Relaxed point defects in NbSb3O8 (P1)

Each is one defect in a periodic cell, named by the atoms that it adds and removes. Nearby atoms may have rearranged, and its site needn't be the most stable one. Unless it was free, the lattice is the bulk crystal's, which may come from another functional.

Mo in place of one Nb atom (MoNb15O128Sb48, charge -1, atomic moments summing to 1.8 μB), loosely relaxed in r2SCAN:
192
Lattice="0.0188 -11.0179 -0.0069 9.7878 5.5059 0.0039 -0.0029 -0.0306 23.7353" pbc="T T T"
Nb 4.898 -5.501 0.006
Nb 9.796 -5.501 0.014
Nb 4.891 0.008 0.011
Nb 9.792 0.007 0.006
O 1.022 -7.042 0.498
O 5.917 -7.046 0.498
O 6.333 -4.264 0.55
O 1.013 -1.532 0.502
O 5.911 -1.539 0.507
O 1.441 -9.764 0.563
O 1.436 -4.26 0.55
O 6.327 1.241 0.551
O 3.235 -7.94 1.762
O 4.082 -5.198 1.786
O 8.98 -5.209 1.807
O 8.121 -2.455 1.776
O 3.212 -2.446 1.774
O 4.073 0.292 1.783
O 8.986 0.302 1.799
O 8.097 3.052 1.789
Sb 4.633 -3.297 2.934
Sb 9.537 -3.334 2.929
Sb 9.534 2.205 2.938
Sb 2.657 -6.06 2.973
Sb 7.522 -6.059 3.005
Sb 2.643 -0.517 2.98
Sb 7.548 -0.545 2.977
Sb 4.63 2.224 2.961
O 4.077 -7.04 3.995
O 3.25 -4.294 4.025
O 8.141 -4.305 4.029
O 8.947 -1.56 4.011
O 4.049 -1.541 4.007
O 3.22 1.239 3.983
O 8.172 1.194 4.038
O 8.931 3.96 4.031
O 1.5 -5.886 5.224
O 6.404 -5.906 5.21
O 0.931 -3.117 5.211
O 5.803 -3.132 5.215
O 6.416 -0.399 5.222
O 5.869 2.381 5.22
O 0.923 -8.653 5.307
O 1.505 -0.373 5.285
Mo 2.407 -9.653 5.902
Nb 0.039 -6.916 5.902
Nb 2.375 -4.106 5.926
Nb 7.24 -4.13 5.924
Nb 0.01 -1.343 5.934
Nb 4.916 -1.347 5.927
Nb 7.297 1.376 5.946
Nb 4.896 -6.906 5.973
O 3.525 -8.249 6.445
O 3.856 0.078 6.432
O 3.849 -5.46 6.503
O 8.741 -5.468 6.521
O 3.465 -2.701 6.502
O 8.332 -2.728 6.506
O 8.739 0.005 6.532
O 8.392 2.769 6.544
O 1.599 -4.514 7.748
O 1.634 -10.017 7.787
O 0.824 -7.269 7.762
O 5.745 -7.281 7.774
O 6.482 -4.535 7.759
O 0.81 -1.767 7.761
O 5.701 -1.768 7.762
O 6.482 0.974 7.759
Sb 0.221 -9.102 8.856
Sb 2.224 -6.363 8.904
Sb 7.141 -6.355 8.917
Sb 0.203 -3.597 8.905
Sb 5.086 -3.611 8.913
Sb 7.116 -0.859 8.895
Sb 2.209 -0.808 8.872
Sb 5.086 1.897 8.919
O 1.656 -8.158 9.988
O 0.78 -5.412 9.986
O 5.68 -5.418 9.991
O 1.652 -2.659 9.981
O 6.54 -2.667 9.986
O 0.766 0.095 9.99
O 5.671 0.095 9.99
O 6.544 2.84 9.993
O 3.432 -6.68 11.17
O 3.907 -3.926 11.172
O 8.794 -3.932 11.181
O 3.424 -1.17 11.175
O 8.318 -1.174 11.174
O 3.9 1.585 11.175
O 8.794 1.58 11.182
O 8.306 4.335 11.18
Sb 2.447 -8.278 11.854
Sb 4.89 -5.526 11.866
Sb 9.79 -5.523 11.858
Sb 2.434 -2.767 11.85
Sb 7.338 -2.773 11.861
Sb 4.881 -0.019 11.866
Sb 9.781 -0.018 11.866
Sb 7.328 2.734 11.868
O 1.45 -9.832 12.487
O 1.001 -7.076 12.494
O 5.897 -7.081 12.49
O 1.441 -4.324 12.489
O 6.334 -4.325 12.497
O 0.987 -1.567 12.491
O 5.891 -1.571 12.495
O 6.328 1.18 12.498
O 3.221 -8.002 13.661
O 4.113 -5.25 13.673
O 9.017 -5.252 13.673
O 3.209 -2.493 13.662
O 8.111 -2.494 13.669
O 4.106 0.26 13.675
O 9.006 0.257 13.676
O 8.101 3.013 13.673
Sb 2.655 -6.121 14.797
Sb 7.558 -6.121 14.796
Sb 4.685 -3.332 14.804
Sb 9.588 -3.336 14.807
Sb 2.646 -0.612 14.799
Sb 7.548 -0.614 14.8
Sb 4.678 2.175 14.81
Sb 9.58 2.174 14.814
O 4.079 -7.087 15.869
O 3.26 -4.321 15.874
O 8.163 -4.323 15.876
O 4.069 -1.577 15.871
O 8.97 -1.579 15.874
O 3.253 1.187 15.879
O 8.153 1.186 15.88
O 8.961 3.93 15.877
O 1.012 -8.58 17.06
O 1.483 -5.826 17.097
O 6.381 -5.826 17.096
O 1 -3.071 17.064
O 5.9 -3.071 17.062
O 1.473 -0.316 17.1
O 6.371 -0.317 17.099
O 5.891 2.437 17.066
Sb 2.424 -4.216 17.736
Sb 7.322 -4.217 17.736
Sb 2.415 1.293 17.741
Sb 7.314 1.292 17.74
Nb 4.899 -6.966 17.797
Nb 4.889 -1.457 17.8
Nb 9.788 -1.459 17.801
Nb 9.78 4.051 17.807
O 3.871 -5.434 18.322
O 8.768 -5.436 18.323
O 3.862 0.075 18.327
O 8.76 0.073 18.326
O 3.476 -8.217 18.365
O 3.465 -2.707 18.366
O 8.364 -2.71 18.368
O 8.355 2.799 18.371
O 1.673 -10.02 19.567
O 0.816 -7.267 19.595
O 5.719 -7.265 19.592
O 1.664 -4.51 19.568
O 6.562 -4.513 19.569
O 0.807 -1.755 19.599
O 5.708 -1.757 19.594
O 6.554 0.998 19.572
Sb 0.238 -9.163 20.719
Sb 7.145 -6.384 20.75
Sb 0.228 -3.653 20.72
Sb 5.125 -3.656 20.724
Sb 5.119 1.854 20.728
Sb 2.248 -6.387 20.753
Sb 2.239 -0.876 20.762
Sb 7.136 -0.877 20.753
O 1.657 -8.187 21.805
O 0.815 -5.417 21.789
O 5.713 -5.418 21.787
O 1.647 -2.678 21.808
O 6.547 -2.679 21.807
O 0.809 0.094 21.802
O 5.703 0.09 21.789
O 6.54 2.831 21.812
O 3.405 -6.665 23.011
O 3.896 -3.917 22.99
O 8.796 -3.917 23
O 3.4 -1.16 23.014
O 8.295 -1.157 23.027
O 3.885 1.59 22.997
O 8.787 1.594 23.003
O 8.286 4.353 23.037
Sb 2.485 -8.282 23.674
Sb 2.476 -2.773 23.676
Sb 7.371 -2.776 23.676
Sb 7.362 2.734 23.684

Mo in place of one Nb atom (MoNb15O128Sb48, atomic moments summing to 0.9 μB), loosely relaxed in r2SCAN:
192
Lattice="0.0188 -11.0179 -0.0069 9.7878 5.5059 0.0039 -0.0029 -0.0306 23.7353" pbc="T T T"
Nb 4.907 -5.495 0.004
Nb 4.894 0.014 0.012
Nb 9.795 0.013 0.005
O 1.024 -7.033 0.516
O 5.926 -7.035 0.525
O 1.017 -1.523 0.519
O 5.915 -1.527 0.532
O 1.444 -9.758 0.577
O 1.434 -4.252 0.573
O 6.338 -4.256 0.576
O 6.321 1.254 0.585
O 3.231 -7.938 1.779
O 4.102 -5.2 1.811
O 9.001 -5.2 1.812
O 3.209 -2.445 1.792
O 8.125 -2.446 1.793
O 4.065 0.302 1.816
O 8.986 0.306 1.816
O 8.11 3.066 1.797
Sb 4.644 -3.3 2.932
Sb 9.55 -3.327 2.938
Sb 9.533 2.19 2.939
Sb 2.662 -6.054 2.964
Sb 7.568 -6.064 2.95
Sb 7.55 -0.558 2.971
Sb 2.632 -0.543 2.984
Sb 4.602 2.184 2.952
O 4.051 -7.066 4.036
O 3.27 -4.303 4.042
O 8.155 -4.304 4.044
O 8.95 -1.56 4.035
O 4.041 -1.546 4.03
O 3.173 1.238 4.019
O 8.149 1.205 4.043
O 8.946 3.963 4.036
O 1.503 -5.884 5.215
O 6.388 -5.884 5.237
O 0.949 -3.107 5.233
O 5.829 -3.122 5.212
O 6.406 -0.394 5.245
O 0.906 -8.669 5.289
O 1.489 -0.334 5.281
O 5.822 2.366 5.257
Mo 2.388 -9.638 5.943
Nb 0.052 -6.891 5.914
Nb 4.957 -6.872 5.913
Nb 2.384 -4.114 5.931
Nb 7.285 -4.078 5.936
Nb 4.913 -1.354 5.937
Nb 0.006 -1.347 5.941
Nb 7.286 1.375 5.949
O 3.456 -8.33 6.448
O 3.823 0.051 6.449
O 3.818 -5.528 6.515
O 8.737 -5.461 6.512
O 3.5 -2.74 6.524
O 8.757 0.028 6.516
O 8.371 2.788 6.524
O 8.337 -2.689 6.556
O 1.608 -10.023 7.737
O 0.847 -7.276 7.748
O 5.692 -7.296 7.748
O 6.478 -4.533 7.74
O 1.602 -4.522 7.751
O 0.809 -1.764 7.752
O 5.7 -1.765 7.766
O 6.495 0.972 7.764
Sb 0.209 -9.096 8.88
Sb 2.236 -6.356 8.916
Sb 7.107 -6.375 8.898
Sb 0.194 -3.614 8.912
Sb 5.084 -3.613 8.912
Sb 7.127 -0.872 8.911
Sb 2.212 -0.843 8.901
Sb 5.079 1.864 8.932
O 1.67 -8.177 9.969
O 0.771 -5.424 9.977
O 5.667 -5.427 9.977
O 1.651 -2.669 9.973
O 6.548 -2.677 9.977
O 0.761 0.093 9.969
O 5.673 0.077 9.989
O 6.526 2.829 9.982
O 3.428 -6.689 11.159
O 3.902 -3.935 11.161
O 8.798 -3.936 11.164
O 3.42 -1.178 11.16
O 8.313 -1.181 11.162
O 3.901 1.575 11.162
O 8.789 1.571 11.162
O 8.304 4.325 11.153
Sb 2.449 -8.287 11.854
Sb 4.886 -5.533 11.863
Sb 9.782 -5.533 11.852
Sb 2.438 -2.776 11.856
Sb 7.338 -2.782 11.861
Sb 4.878 -0.027 11.87
Sb 9.774 -0.025 11.866
Sb 7.327 2.728 11.862
O 1.451 -9.846 12.467
O 0.994 -7.089 12.474
O 5.894 -7.09 12.477
O 1.438 -4.333 12.476
O 6.337 -4.338 12.481
O 0.982 -1.578 12.472
O 5.884 -1.585 12.484
O 6.33 1.171 12.486
O 3.22 -8.011 13.658
O 4.111 -5.258 13.668
O 9.011 -5.259 13.663
O 3.208 -2.499 13.662
O 8.109 -2.501 13.664
O 4.102 0.252 13.673
O 9.001 0.251 13.672
O 8.102 3.008 13.664
Sb 2.654 -6.124 14.8
Sb 7.554 -6.126 14.796
Sb 4.685 -3.336 14.809
Sb 9.585 -3.342 14.807
Sb 2.643 -0.614 14.805
Sb 7.543 -0.616 14.804
Sb 4.678 2.171 14.813
Sb 9.577 2.169 14.814
O 4.076 -7.093 15.871
O 3.261 -4.329 15.876
O 8.161 -4.331 15.876
O 4.065 -1.584 15.875
O 8.966 -1.586 15.874
O 3.254 1.181 15.88
O 8.151 1.179 15.881
O 8.957 3.924 15.877
O 1.011 -8.583 17.062
O 1.479 -5.829 17.099
O 6.377 -5.83 17.101
O 1.001 -3.074 17.066
O 5.9 -3.075 17.067
O 1.471 -0.32 17.101
O 6.369 -0.322 17.104
O 5.89 2.433 17.071
Sb 2.423 -4.22 17.738
Sb 7.321 -4.222 17.739
Sb 2.414 1.289 17.741
Sb 7.311 1.287 17.744
Nb 4.895 -6.97 17.798
Nb 4.887 -1.462 17.803
Nb 9.784 -1.463 17.798
Nb 9.775 4.047 17.803
O 3.865 -5.442 18.328
O 8.764 -5.443 18.327
O 3.856 0.067 18.332
O 8.755 0.065 18.331
O 3.477 -8.225 18.371
O 3.467 -2.716 18.375
O 8.367 -2.718 18.374
O 8.357 2.792 18.376
O 1.67 -10.023 19.569
O 0.816 -7.27 19.6
O 5.715 -7.268 19.602
O 1.658 -4.514 19.573
O 6.56 -4.514 19.576
O 0.808 -1.758 19.603
O 5.706 -1.758 19.606
O 6.549 0.995 19.58
Sb 0.24 -9.149 20.713
Sb 0.229 -3.644 20.723
Sb 5.129 -3.646 20.727
Sb 5.119 1.863 20.73
Sb 2.245 -6.379 20.75
Sb 7.143 -6.38 20.751
Sb 2.238 -0.874 20.753
Sb 7.134 -0.873 20.76
O 1.658 -8.182 21.812
O 0.817 -5.412 21.802
O 5.718 -5.413 21.803
O 1.65 -2.673 21.816
O 6.544 -2.672 21.822
O 0.813 0.097 21.806
O 5.708 0.096 21.812
O 6.535 2.837 21.824
O 3.412 -6.66 23.037
O 3.898 -3.91 23.021
O 8.795 -3.911 23.019
O 3.404 -1.153 23.042
O 8.295 -1.151 23.048
O 3.886 1.597 23.026
O 8.781 1.597 23.024
O 8.289 4.356 23.056
Nb 0.019 -11.031 23.722
Sb 2.477 -8.275 23.679
Sb 2.47 -2.767 23.685
Sb 7.368 -2.77 23.688
Sb 7.354 2.738 23.69

Mo in place of one Nb atom (MoNb15O128Sb48, charge +1), relaxed in r2SCAN:
192
Lattice="0.0188 -11.0179 -0.0069 9.7878 5.5059 0.0039 -0.0029 -0.0306 23.7353" pbc="T T T"
Nb 4.909 -5.493 -0.004
Nb 4.898 0.016 0.005
Nb 9.795 0.016 0
O 1.023 -7.03 0.532
O 5.927 -7.03 0.537
O 1.021 -1.517 0.537
O 5.919 -1.521 0.544
O 1.436 -9.756 0.589
O 6.338 -4.253 0.588
O 1.435 -4.25 0.587
O 6.319 1.257 0.603
O 3.216 -7.949 1.801
O 4.104 -5.194 1.819
O 8.998 -5.189 1.809
O 3.213 -2.436 1.804
O 8.131 -2.443 1.79
O 4.068 0.313 1.834
O 8.991 0.31 1.828
O 8.111 3.07 1.804
Sb 7.569 -6.073 2.941
Sb 4.649 -3.319 2.933
Sb 9.532 -3.346 2.899
Sb 9.535 2.188 2.941
Sb 2.659 -6.054 2.952
Sb 2.646 -0.582 2.957
Sb 7.568 -0.56 2.978
Sb 4.604 2.182 2.951
O 4.044 -7.061 4.042
O 8.151 -4.303 4.04
O 4.051 -1.546 4.041
O 8.952 3.971 4.039
O 3.266 -4.302 4.05
O 8.968 -1.564 4.053
O 3.199 1.21 4.085
O 8.146 1.209 4.062
O 1.497 -5.899 5.229
O 6.387 -5.873 5.246
O 0.936 -3.112 5.236
O 5.837 -3.108 5.233
O 5.797 2.383 5.245
O 1.012 -8.683 5.32
O 6.401 -0.377 5.274
O 1.496 -0.332 5.292
Mo 2.373 -9.65 5.928
Nb 4.94 -6.848 5.913
Nb 2.378 -4.108 5.93
Nb 7.288 -4.089 5.932
Nb 4.91 -1.357 5.943
Nb 7.245 1.41 5.943
Nb 9.788 -1.305 5.956
Nb 9.786 4.149 5.952
O 3.436 -8.323 6.424
O 3.817 -5.506 6.531
O 8.755 -5.45 6.517
O 3.483 -2.728 6.53
O 8.394 -2.704 6.517
O 3.817 0.065 6.479
O 8.345 2.816 6.524
O 8.769 0.094 6.559
O 1.655 -10.002 7.68
O 0.823 -7.271 7.746
O 5.674 -7.292 7.741
O 1.597 -4.523 7.749
O 6.494 -4.518 7.737
O 0.809 -1.765 7.753
O 5.696 -1.757 7.759
O 6.487 0.988 7.759
Sb 0.222 -9.127 8.896
Sb 2.229 -6.361 8.914
Sb 7.103 -6.393 8.898
Sb 0.182 -3.63 8.912
Sb 5.089 -3.626 8.917
Sb 2.235 -0.912 8.935
Sb 7.116 -0.869 8.921
Sb 5.064 1.864 8.933
O 1.67 -8.187 9.96
O 0.766 -5.426 9.972
O 5.665 -5.431 9.969
O 1.658 -2.684 9.967
O 6.552 -2.678 9.97
O 0.785 0.084 9.952
O 5.659 0.075 9.981
O 6.519 2.827 9.977
O 3.425 -6.691 11.148
O 8.81 -3.937 11.127
O 3.413 -1.185 11.141
O 8.309 -1.182 11.149
O 8.304 4.322 11.135
O 3.907 -3.936 11.155
O 3.901 1.571 11.155
O 8.793 1.57 11.152
Sb 9.782 -5.537 11.846
Sb 2.45 -8.29 11.853
Sb 4.886 -5.536 11.862
Sb 2.441 -2.784 11.864
Sb 7.341 -2.785 11.854
Sb 4.877 -0.03 11.869
Sb 9.771 -0.029 11.865
Sb 7.328 2.726 11.859
O 1.453 -9.853 12.454
O 0.988 -7.097 12.462
O 5.892 -7.095 12.469
O 1.442 -4.342 12.47
O 6.351 -4.348 12.464
O 0.979 -1.585 12.456
O 5.877 -1.593 12.47
O 6.335 1.164 12.475
O 9.005 -5.257 13.647
O 3.221 -8.011 13.653
O 4.113 -5.257 13.663
O 3.212 -2.498 13.659
O 8.115 -2.503 13.651
O 4.098 0.249 13.665
O 8.998 0.25 13.665
O 8.106 3.009 13.655
Sb 2.654 -6.121 14.801
Sb 7.554 -6.124 14.793
Sb 4.689 -3.336 14.814
Sb 9.587 -3.341 14.806
Sb 2.641 -0.612 14.81
Sb 7.542 -0.616 14.805
Sb 4.679 2.173 14.815
Sb 9.577 2.169 14.814
O 4.076 -7.095 15.868
O 3.264 -4.329 15.874
O 8.161 -4.333 15.869
O 4.065 -1.585 15.873
O 8.967 -1.588 15.868
O 3.253 1.179 15.876
O 8.149 1.178 15.875
O 8.958 3.923 15.87
O 1.01 -8.585 17.059
O 1.481 -5.831 17.096
O 6.379 -5.833 17.098
O 1 -3.076 17.062
O 5.898 -3.078 17.062
O 1.473 -0.323 17.099
O 6.37 -0.325 17.1
O 5.887 2.43 17.068
Sb 2.422 -4.222 17.737
Sb 7.322 -4.223 17.734
Sb 2.414 1.289 17.739
Sb 7.311 1.285 17.741
Nb 4.895 -6.971 17.794
Nb 4.886 -1.462 17.799
Nb 9.784 -1.464 17.795
Nb 9.774 4.045 17.798
O 3.865 -5.444 18.326
O 8.765 -5.445 18.323
O 3.856 0.065 18.329
O 8.754 0.063 18.328
O 3.477 -8.226 18.371
O 3.467 -2.717 18.374
O 8.366 -2.719 18.37
O 8.356 2.791 18.374
O 1.67 -10.026 19.569
O 0.817 -7.269 19.6
O 5.714 -7.272 19.603
O 1.658 -4.516 19.574
O 6.559 -4.518 19.573
O 0.808 -1.76 19.602
O 5.705 -1.761 19.605
O 6.547 0.992 19.581
Sb 0.242 -9.142 20.71
Sb 2.244 -6.377 20.748
Sb 7.142 -6.379 20.745
Sb 0.231 -3.639 20.72
Sb 5.128 -3.642 20.718
Sb 2.238 -0.871 20.743
Sb 5.119 1.87 20.727
Sb 7.131 -0.868 20.752
O 1.657 -8.178 21.818
O 0.819 -5.41 21.809
O 5.72 -5.411 21.808
O 1.647 -2.668 21.82
O 6.541 -2.67 21.821
O 0.816 0.099 21.808
O 5.709 0.098 21.82
O 6.533 2.838 21.829
O 3.897 -3.906 23.031
O 8.792 -3.91 23.022
O 3.883 1.6 23.042
O 8.779 1.598 23.036
O 3.412 -6.661 23.059
O 3.404 -1.152 23.062
O 8.298 -1.152 23.057
O 8.291 4.353 23.066
Nb 0.02 -11.033 23.705
Sb 2.469 -8.276 23.686
Sb 2.463 -2.768 23.686
Sb 7.36 -2.769 23.682
Sb 7.348 2.737 23.695

W in place of one Sb atom (Nb16O128Sb47W, charge +1), loosely relaxed in r2SCAN:
192
Lattice="0.0188 -11.0179 -0.0069 9.7878 5.5059 0.0039 -0.0029 -0.0306 23.7353" pbc="T T T"
Nb 4.911 -5.5 0.01
Nb 9.803 -5.502 0.016
Nb 4.9 0.009 0.029
Nb 9.794 0.011 0.018
O 1.026 -7.039 0.497
O 5.927 -7.046 0.51
O 1.02 -1.53 0.498
O 5.909 -1.542 0.504
O 1.448 -9.768 0.551
O 1.439 -4.255 0.561
O 6.353 -4.268 0.553
O 6.33 1.244 0.559
O 3.223 -7.951 1.784
O 4.098 -5.201 1.802
O 8.986 -5.203 1.795
O 3.221 -2.437 1.786
O 8.12 -2.442 1.782
O 4.075 0.303 1.804
O 8.98 0.307 1.806
O 8.109 3.067 1.786
Sb 4.644 -3.299 2.948
Sb 9.54 -3.299 2.947
Sb 9.531 2.206 2.948
Sb 7.551 -6.056 2.968
Sb 2.657 -6.049 2.966
Sb 2.64 -0.544 2.981
Sb 7.543 -0.544 2.975
Sb 4.629 2.213 2.953
O 4.056 -7.052 4.024
O 3.254 -4.294 4.036
O 8.15 -4.297 4.033
O 4.046 -1.543 4.03
O 8.946 -1.544 4.027
O 3.24 1.213 4.04
O 8.139 1.213 4.038
O 8.937 3.965 4.029
O 0.928 -8.632 5.219
O 1.503 -5.888 5.232
O 6.401 -5.89 5.231
O 0.92 -3.124 5.223
O 5.818 -3.125 5.222
O 1.495 -0.38 5.233
O 6.393 -0.382 5.233
O 5.806 2.383 5.224
Nb 2.379 -9.606 5.929
Nb 0.025 -6.853 5.94
Nb 4.924 -6.854 5.94
Nb 2.371 -4.099 5.932
Nb 7.27 -4.1 5.93
Nb 0.015 -1.345 5.941
Nb 4.913 -1.346 5.943
Nb 7.258 1.409 5.935
O 3.476 -8.215 6.511
O 3.855 -5.452 6.512
O 8.754 -5.454 6.509
O 3.467 -2.707 6.515
O 8.366 -2.708 6.513
O 3.846 0.057 6.514
O 8.743 0.056 6.513
O 8.355 2.801 6.515
O 1.609 -10.034 7.747
O 6.496 -4.526 7.749
O 0.821 -7.277 7.752
O 5.72 -7.281 7.751
O 1.598 -4.523 7.753
O 0.81 -1.769 7.754
O 5.709 -1.771 7.755
O 6.485 0.983 7.754
Sb 0.202 -9.124 8.909
Sb 2.227 -6.367 8.912
Sb 7.126 -6.369 8.907
Sb 0.191 -3.618 8.916
Sb 5.089 -3.619 8.91
Sb 2.22 -0.861 8.907
Sb 7.117 -0.86 8.909
Sb 5.081 1.89 8.918
O 1.657 -8.178 9.977
O 0.775 -5.422 9.984
O 5.672 -5.425 9.979
O 1.644 -2.667 9.983
O 6.545 -2.671 9.976
O 0.771 0.087 9.983
O 5.666 0.085 9.984
O 6.536 2.838 9.984
O 3.43 -6.693 11.166
O 3.903 -3.936 11.169
O 8.8 -3.94 11.158
O 3.422 -1.185 11.165
O 8.317 -1.184 11.164
O 3.889 1.569 11.172
O 8.789 1.569 11.172
O 8.312 4.322 11.17
Sb 2.445 -8.289 11.856
Sb 4.891 -5.534 11.861
Sb 2.438 -2.779 11.86
Sb 7.334 -2.781 11.851
Sb 4.88 -0.027 11.864
Sb 9.774 -0.026 11.87
Sb 7.325 2.726 11.863
Sb 9.771 5.482 11.86
O 1.433 -9.833 12.489
O 0.998 -7.084 12.489
O 5.902 -7.085 12.488
O 1.435 -4.33 12.489
O 6.342 -4.337 12.483
O 0.999 -1.566 12.498
O 5.887 -1.581 12.49
O 6.322 1.174 12.495
O 3.212 -8.017 13.667
O 4.116 -5.259 13.668
O 9.012 -5.248 13.663
O 3.21 -2.499 13.673
O 8.117 -2.506 13.657
O 4.089 0.243 13.671
O 8.999 0.25 13.68
O 8.111 3.009 13.667
Sb 2.658 -6.131 14.783
Sb 7.57 -6.148 14.775
Sb 9.567 -3.355 14.772
Sb 4.699 -3.344 14.817
Sb 2.654 -0.645 14.792
Sb 7.548 -0.613 14.822
Sb 4.655 2.153 14.831
Sb 9.586 2.16 14.818
O 4.077 -7.098 15.874
O 3.273 -4.342 15.885
O 8.168 -4.338 15.875
O 4.079 -1.592 15.875
O 8.973 -1.594 15.89
O 3.229 1.171 15.918
O 8.154 1.174 15.896
O 8.969 3.919 15.874
O 1.063 -8.623 17.145
O 1.466 -5.846 17.083
O 6.373 -5.812 17.099
O 1.004 -3.084 17.069
O 5.923 -3.079 17.056
O 1.453 -0.297 17.135
O 6.364 -0.317 17.11
O 5.884 2.438 17.051
Sb 2.421 -4.237 17.735
Sb 7.346 -4.208 17.736
Sb 7.289 1.296 17.75
Nb 4.955 -6.935 17.767
Nb 4.892 -1.475 17.813
Nb 9.758 -1.406 17.825
W 2.387 1.297 17.764
Nb 9.776 4.03 17.817
O 3.498 -8.335 18.267
O 3.823 -5.505 18.331
O 8.755 -5.455 18.32
O 3.81 0.021 18.306
O 3.496 -2.757 18.369
O 8.406 -2.722 18.37
O 8.751 0.092 18.357
O 8.345 2.792 18.378
O 1.68 -9.975 19.514
O 5.699 -7.271 19.576
O 0.817 -7.246 19.594
O 1.651 -4.517 19.565
O 6.563 -4.511 19.559
O 5.717 -1.758 19.601
O 0.82 -1.749 19.598
O 6.535 0.998 19.578
Sb 0.236 -9.163 20.75
Sb 7.137 -6.395 20.745
Sb 0.219 -3.657 20.728
Sb 5.134 -3.657 20.731
Sb 2.247 -6.372 20.759
Sb 2.259 -0.92 20.808
Sb 7.138 -0.875 20.774
Sb 5.103 1.84 20.755
O 1.666 -8.188 21.805
O 0.815 -5.407 21.795
O 5.716 -5.419 21.79
O 1.661 -2.684 21.807
O 6.557 -2.679 21.811
O 0.822 0.095 21.788
O 5.701 0.09 21.802
O 6.525 2.829 21.816
O 3.414 -6.663 23.029
O 3.907 -3.913 23.008
O 8.815 -3.906 22.98
O 3.393 -1.155 23.002
O 8.295 -1.149 23.03
O 3.895 1.593 23.004
O 8.79 1.597 23
O 8.291 4.357 23.024
Sb 2.491 -8.282 23.677
Sb 2.486 -2.773 23.688
Sb 7.383 -2.776 23.678
Sb 7.368 2.738 23.681
